Relaxed structures: In0.75Ga0.25P/In0.875Al0.125As0.125P0.875 on GaAs(001)

Each layer is strained to the substrate's lattice, and an alloy is one quasirandom cell.

Bulk In0.875Al0.125As0.125P0.875, strained in its (001) plane (2 Al, 2 As, 14 In and 14 P atoms), relaxed in r2SCAN+rVV10:
32
Lattice="7.9917 0 0 0 7.9917 0 0 0 12.1441" pbc="T T T"
In 4.01 0.01 0.745
In 0.026 4.018 0.832
In 3.975 3.981 0.789
In 7.977 7.962 0.785
P 5.975 4.003 2.314
P 5.981 7.984 2.291
As 2.01 0.097 2.386
P 2.024 3.898 2.412
In 5.973 1.984 3.825
In 5.962 6.009 3.833
Al 2.02 2.025 3.868
In 2.026 5.969 3.867
P 0.091 2.006 5.23
P 3.906 1.906 5.327
P 7.979 5.988 5.323
P 4.004 6.093 5.42
In 0.014 0.024 6.803
Al 3.981 0.016 6.797
In 0.008 3.973 6.81
In 3.987 3.984 6.8
P 5.888 0.002 8.216
P 2.104 7.982 8.237
P 2.001 4.006 8.334
P 5.99 3.997 8.312
In 2.052 1.974 9.797
In 5.939 1.98 9.789
In 2.012 6.017 9.84
In 5.979 6.012 9.83
P 3.999 2.006 11.374
As 7.989 1.997 11.352
P 0.005 5.989 11.373
P 3.991 5.983 11.393

A superlattice of the two layers (3 Al, 3 As, 5 Ga, 40 In and 45 P atoms), relaxed in r2SCAN:
96
Lattice="7.9917 0 0 0 7.9917 0 0 0 35.9047" pbc="T T T"
In 0.029 0.03 0.728
In 3.973 0.033 0.678
Ga 3.984 3.983 0.712
In 0.014 3.98 0.757
P 5.871 3.975 2.125
P 5.972 0.023 2.189
P 2.123 4.005 2.166
P 2.026 7.987 2.253
In 2.067 2.022 3.722
In 5.927 2.015 3.707
In 5.93 5.981 3.671
In 2.07 5.974 3.76
P 7.987 2.011 5.126
P 7.962 5.987 5.149
P 4.004 1.999 5.343
P 4.039 5.995 5.368
Ga 4.016 0.019 6.671
In 7.961 0.018 6.654
Ga 4.019 3.98 6.665
In 7.961 3.984 6.656
P 2.096 3.997 8.006
P 2.101 7.99 8.027
P 5.878 0.098 8.128
P 5.889 3.901 8.107
In 2.051 2.01 9.541
Ga 5.926 2.014 9.536
In 2.067 5.98 9.54
In 5.931 5.982 9.54
P 7.883 1.993 10.866
P 4.092 2.083 11.048
P 0.003 6.001 10.96
P 4 5.9 11.147
In 7.971 3.973 12.436
In 4.021 0.019 12.523
In 7.961 0.024 12.453
Ga 4.019 3.971 12.49
P 2.084 3.965 13.854
P 5.91 3.997 13.902
P 1.973 0.015 13.974
P 6.015 7.98 14.043
In 2.006 5.953 15.431
In 2.005 2.026 15.469
In 5.988 2.038 15.483
In 5.987 5.942 15.517
P 0.005 2.046 16.992
P 3.992 2.014 16.997
P 0.032 5.934 17.011
P 3.964 5.963 17.018
In 4.001 0.005 18.493
In 7.986 0.006 18.461
In 0.034 3.975 18.611
In 3.967 3.974 18.567
P 6.001 7.987 19.997
As 1.99 0.105 20.112
P 5.975 3.995 20.068
P 2.024 3.888 20.183
Al 2.02 2.014 21.618
In 5.973 1.969 21.559
In 2.016 5.98 21.596
In 5.974 6.019 21.554
P 0.088 2 22.967
P 3.91 1.899 23.06
P 7.978 5.988 23.057
P 4.008 6.097 23.131
In 0.015 0.02 24.534
Al 3.984 0.009 24.515
In 0.008 3.972 24.539
In 3.989 3.989 24.517
P 5.886 0 25.93
P 2.111 7.979 25.949
P 5.988 3.998 26.037
P 2.005 4.006 26.055
In 2.057 1.967 27.507
In 5.937 1.973 27.502
In 5.978 6.019 27.544
In 2.015 6.024 27.553
P 4 1.996 29.086
As 7.991 1.965 29.054
P 0.006 6.02 29.077
P 3.991 5.994 29.105
In 4.012 0.011 30.614
In 0.024 4.018 30.619
In 3.977 3.982 30.623
In 7.981 7.962 30.683
P 5.998 4.006 32.11
P 1.998 3.902 32.199
P 5.969 7.985 32.182
As 2.031 0.099 32.278
In 5.982 2.029 33.662
Al 2.013 2.079 33.698
In 2.02 5.928 33.7
In 5.967 5.967 33.675
P 0.098 2.019 35.071
P 3.904 2.125 35.135
P 4 5.886 35.242
P 7.982 5.99 35.166
